Relaxed structures: P63/mmc WS2(0001) on Fm-3m RbH(100)

12 cells of WS2(0001) on 6 of RbH(100), with [11-20] along [01-3]; the film is strained by +4.6% and −2.3% in the plane and +0.1% along its normal. The learned potential PET-MAD placed the film on the substrate, for up to three pairs of terminations. DFT then relaxed up to 6 Å on each side of the interface, with the rest of the substrate held and the rest of the film rigid, and the same atoms of each slab alone.

The interface (42 H, 42 Rb, 96 S and 48 W atoms), relaxed in r2SCAN+rVV10:
228
Lattice="4.2148 8.4297 0 -8.4297 8.4297 0 0 0 56" pbc="T T F"
Rb -0.001 4.213 6.538
Rb -4.216 8.428 6.538
Rb -0.001 8.428 6.538
Rb 4.214 8.428 6.538
Rb -4.216 12.643 6.538
Rb -0.001 12.643 6.538
H -2.113 6.318 6.612
H 2.102 6.318 6.612
H -6.328 10.533 6.612
H -2.113 10.533 6.612
H 2.102 10.533 6.612
H -2.113 14.748 6.612
H -0.002 0.002 9.504
Rb -2.098 2.116 9.518
H -4.217 4.217 9.504
H -0.002 4.217 9.504
Rb -6.313 6.331 9.518
Rb -2.098 6.33 9.518
Rb 2.117 6.33 9.518
H -4.217 8.431 9.504
H -0.002 8.431 9.504
Rb -6.313 10.545 9.518
Rb -2.098 10.545 9.518
H -4.217 12.646 9.504
Rb 0 0 12.498
H -2.107 2.107 12.498
Rb -4.215 4.215 12.498
Rb 0 4.215 12.498
H -6.322 6.322 12.498
H -2.107 6.322 12.498
H 2.107 6.322 12.498
Rb -4.215 8.43 12.498
Rb 0 8.43 12.498
H -6.322 10.537 12.498
H -2.107 10.537 12.498
Rb -4.215 12.645 12.498
H 0 0 15.479
Rb -2.107 2.107 15.479
H -4.215 4.215 15.479
H 0 4.215 15.479
Rb -6.322 6.322 15.479
Rb -2.107 6.322 15.479
Rb 2.107 6.322 15.479
H -4.215 8.43 15.479
H 0 8.43 15.479
Rb -6.322 10.537 15.479
Rb -2.107 10.537 15.479
H -4.215 12.645 15.479
Rb 0 0 18.459
H -2.107 2.107 18.459
Rb -4.215 4.215 18.459
Rb 0 4.215 18.459
H -6.322 6.322 18.459
H -2.107 6.322 18.459
H 2.107 6.322 18.459
Rb -4.215 8.43 18.459
Rb 0 8.43 18.459
H -6.322 10.537 18.459
H -2.107 10.537 18.459
Rb -4.215 12.645 18.459
Rb -6.307 6.322 21.434
H -8.426 8.427 21.439
Rb -6.304 10.543 21.445
Rb 2.103 10.538 21.441
H -4.205 4.218 21.479
H 0.007 4.201 21.492
Rb -2.091 6.31 21.459
Rb 2.098 6.313 21.451
H -4.192 8.431 21.469
H -0.004 8.429 21.48
Rb -2.099 10.551 21.458
H -4.208 12.653 21.489
H -2.071 6.299 24.442
H 2.094 6.321 24.417
H -6.292 6.352 24.37
Rb -8.421 8.421 24.361
Rb -4.155 8.436 24.446
H -6.279 10.517 24.399
H 2.105 10.51 24.391
H -2.093 10.564 24.435
Rb -4.191 4.225 24.492
Rb 0.021 4.163 24.536
Rb -0.014 8.424 24.487
Rb -4.203 12.675 24.511
S -1.582 2.877 27.769
S -3.342 5.684 27.766
S -0.178 5.688 27.769
S -8.256 8.493 27.786
S -5.108 8.49 27.779
S -1.938 8.488 27.761
S 1.236 8.491 27.771
S -6.852 11.305 27.773
S -3.693 11.299 27.773
S -0.532 11.301 27.769
S -5.445 14.111 27.772
S -2.288 14.107 27.769
W -3.202 3.82 29.323
W -0.041 3.822 29.328
W -4.963 6.623 29.324
W -1.801 6.63 29.318
W 1.368 6.629 29.323
W -6.717 9.447 29.329
W -3.554 9.435 29.32
W -0.394 9.436 29.316
W 2.767 9.448 29.325
W -2.15 12.249 29.325
W -5.312 12.251 29.329
W -3.903 15.051 29.329
S -1.586 2.877 30.878
S -3.34 5.682 30.873
S -0.18 5.687 30.872
S -8.26 8.493 30.875
S -5.097 8.49 30.873
S -1.935 8.491 30.869
S 1.224 8.494 30.871
S -6.854 11.306 30.882
S -3.691 11.297 30.874
S -0.53 11.297 30.87
S -5.448 14.112 30.879
S -2.285 14.107 30.88
S -3.155 3.851 33.998
S 0.007 3.851 33.998
S -4.911 6.661 33.998
S -1.75 6.661 33.998
S 1.411 6.661 33.998
S -6.667 9.471 33.998
S -3.506 9.471 33.998
S -0.345 9.471 33.998
S 2.816 9.471 33.998
S -5.262 12.28 33.998
S -2.101 12.28 33.998
S -3.857 15.09 33.998
W -1.532 2.905 35.55
W -3.288 5.715 35.55
W -0.127 5.715 35.55
W -8.206 8.525 35.55
W -5.045 8.525 35.55
W -1.884 8.525 35.55
W 1.278 8.525 35.55
W -6.801 11.335 35.55
W -3.64 11.335 35.55
W -0.479 11.334 35.55
W -5.396 14.144 35.55
W -2.235 14.144 35.55
S -3.156 3.852 37.103
S 0.005 3.852 37.103
S -4.913 6.662 37.103
S -1.752 6.661 37.103
S 1.41 6.661 37.103
S -6.669 9.471 37.103
S -3.508 9.471 37.103
S -0.347 9.471 37.103
S 2.815 9.471 37.103
S -5.264 12.281 37.103
S -2.103 12.281 37.103
S -3.859 15.091 37.103
S -1.535 2.908 40.218
S -3.292 5.718 40.218
S -0.13 5.718 40.218
S -8.209 8.528 40.218
S -5.048 8.528 40.218
S -1.887 8.528 40.218
S 1.275 8.528 40.218
S -6.804 11.338 40.218
S -3.643 11.338 40.218
S -0.482 11.338 40.218
S -5.399 14.148 40.218
S -2.238 14.148 40.218
W -3.157 3.855 41.768
W 0.004 3.855 41.768
W -4.913 6.665 41.768
W -1.752 6.665 41.768
W 1.409 6.665 41.768
W -6.669 9.475 41.768
W -3.508 9.475 41.768
W -0.347 9.475 41.768
W 2.814 9.475 41.768
W -5.264 12.284 41.768
W -2.103 12.284 41.768
W -3.859 15.094 41.768
S -1.534 2.908 43.318
S -3.29 5.718 43.318
S -0.129 5.718 43.318
S -8.207 8.528 43.318
S -5.046 8.528 43.318
S -1.885 8.528 43.318
S 1.276 8.528 43.318
S -6.802 11.337 43.318
S -3.641 11.337 43.318
S -0.48 11.337 43.318
S -5.397 14.147 43.318
S -2.236 14.147 43.318
S -3.127 3.872 46.381
S 0.034 3.872 46.381
S -4.883 6.682 46.381
S -1.722 6.682 46.381
S 1.439 6.682 46.381
S -6.639 9.491 46.381
S -3.478 9.491 46.381
S -0.317 9.491 46.381
S 2.844 9.491 46.381
S -5.234 12.301 46.381
S -2.073 12.301 46.381
S -3.829 15.111 46.381
W -1.507 2.923 47.933
W -3.263 5.733 47.933
W -0.102 5.733 47.933
W -8.18 8.543 47.933
W -5.019 8.543 47.933
W -1.858 8.543 47.933
W 1.303 8.543 47.933
W -6.775 11.353 47.933
W -3.614 11.353 47.933
W -0.453 11.353 47.933
W -5.37 14.163 47.933
W -2.209 14.163 47.933
S -3.13 3.87 49.486
S 0.031 3.87 49.486
S -4.886 6.679 49.486
S -1.725 6.679 49.486
S 1.436 6.679 49.486
S -6.642 9.489 49.486
S -3.481 9.489 49.486
S -0.32 9.489 49.486
S 2.841 9.489 49.486
S -5.237 12.299 49.486
S -2.076 12.299 49.486
S -3.832 15.109 49.486

The strained slab of P63/mmc WS2(0001) alone (96 S and 48 W atoms), relaxed in r2SCAN+rVV10:
144
Lattice="4.2148 8.4297 0 -8.4297 8.4297 0 0 0 35.84" pbc="T T F"
S -1.6 2.864 7.096
S -3.357 5.674 7.095
S -0.195 5.673 7.095
S -8.274 8.483 7.095
S -5.113 8.483 7.095
S -1.952 8.483 7.095
S 1.209 8.484 7.095
S -6.869 11.293 7.095
S -3.708 11.293 7.095
S -0.547 11.293 7.095
S -5.465 14.104 7.095
S -2.303 14.103 7.095
W -3.225 3.81 8.646
W -0.064 3.81 8.646
W -4.982 6.619 8.646
W -1.821 6.619 8.646
W 1.341 6.62 8.646
W -6.738 9.429 8.646
W -3.577 9.429 8.646
W -0.416 9.429 8.646
W 2.745 9.429 8.646
W -5.333 12.239 8.645
W -2.172 12.239 8.646
W -3.928 15.049 8.646
S -1.606 2.864 10.195
S -3.362 5.673 10.196
S -0.201 5.673 10.196
S -8.28 8.483 10.196
S -5.119 8.483 10.196
S -1.957 8.483 10.196
S 1.203 8.482 10.196
S -6.874 11.293 10.196
S -3.713 11.292 10.195
S -0.552 11.292 10.195
S -5.47 14.103 10.196
S -2.308 14.103 10.196
S -3.177 3.829 13.258
S -0.015 3.829 13.258
S -4.933 6.638 13.258
S -1.772 6.638 13.258
S 1.389 6.638 13.258
S -6.689 9.448 13.258
S -3.528 9.448 13.258
S -0.367 9.448 13.258
S 2.795 9.448 13.258
S -5.284 12.258 13.258
S -2.123 12.258 13.258
S -3.879 15.068 13.258
W -1.554 2.882 14.81
W -3.31 5.692 14.81
W -0.149 5.692 14.81
W -8.228 8.502 14.81
W -5.067 8.502 14.81
W -1.906 8.502 14.81
W 1.256 8.502 14.81
W -6.823 11.312 14.81
W -3.662 11.312 14.81
W -0.5 11.312 14.81
W -5.418 14.122 14.81
W -2.257 14.122 14.81
S -3.178 3.829 16.363
S -0.017 3.829 16.363
S -4.935 6.639 16.363
S -1.773 6.639 16.363
S 1.388 6.639 16.363
S -6.691 9.449 16.363
S -3.53 9.449 16.363
S -0.368 9.449 16.363
S 2.793 9.449 16.363
S -5.286 12.259 16.363
S -2.125 12.259 16.363
S -3.881 15.069 16.363
S -1.557 2.886 19.478
S -3.314 5.696 19.478
S -0.152 5.696 19.478
S -8.231 8.506 19.478
S -5.07 8.506 19.478
S -1.909 8.506 19.478
S 1.253 8.506 19.478
S -6.826 11.316 19.478
S -3.665 11.316 19.478
S -0.504 11.316 19.478
S -5.421 14.126 19.478
S -2.26 14.126 19.478
W -3.179 3.833 21.027
W -0.018 3.832 21.027
W -4.935 6.642 21.027
W -1.774 6.642 21.027
W 1.387 6.642 21.027
W -6.691 9.452 21.027
W -3.53 9.452 21.027
W -0.369 9.452 21.027
W 2.792 9.452 21.027
W -5.286 12.262 21.027
W -2.125 12.262 21.027
W -3.881 15.072 21.027
S -1.556 2.885 22.578
S -3.312 5.695 22.578
S -0.151 5.695 22.578
S -8.229 8.505 22.578
S -5.068 8.505 22.578
S -1.907 8.505 22.578
S 1.254 8.505 22.578
S -6.824 11.315 22.578
S -3.663 11.315 22.578
S -0.502 11.315 22.578
S -5.419 14.125 22.578
S -2.258 14.125 22.578
S -3.149 3.849 25.641
S 0.012 3.849 25.641
S -4.905 6.659 25.641
S -1.744 6.659 25.641
S 1.417 6.659 25.641
S -6.661 9.469 25.641
S -3.5 9.469 25.641
S -0.339 9.469 25.641
S 2.822 9.469 25.641
S -5.256 12.279 25.641
S -2.095 12.279 25.641
S -3.851 15.089 25.641
W -1.529 2.901 27.193
W -3.285 5.711 27.193
W -0.124 5.711 27.193
W -8.202 8.521 27.193
W -5.041 8.521 27.193
W -1.88 8.521 27.193
W 1.281 8.521 27.193
W -6.797 11.331 27.193
W -3.636 11.331 27.193
W -0.475 11.331 27.193
W -5.392 14.14 27.193
W -2.231 14.14 27.193
S -3.152 3.847 28.745
S 0.009 3.847 28.745
S -4.908 6.657 28.745
S -1.747 6.657 28.745
S 1.414 6.657 28.745
S -6.664 9.467 28.745
S -3.503 9.467 28.745
S -0.342 9.467 28.745
S 2.819 9.467 28.745
S -5.259 12.277 28.745
S -2.098 12.277 28.745
S -3.854 15.087 28.745
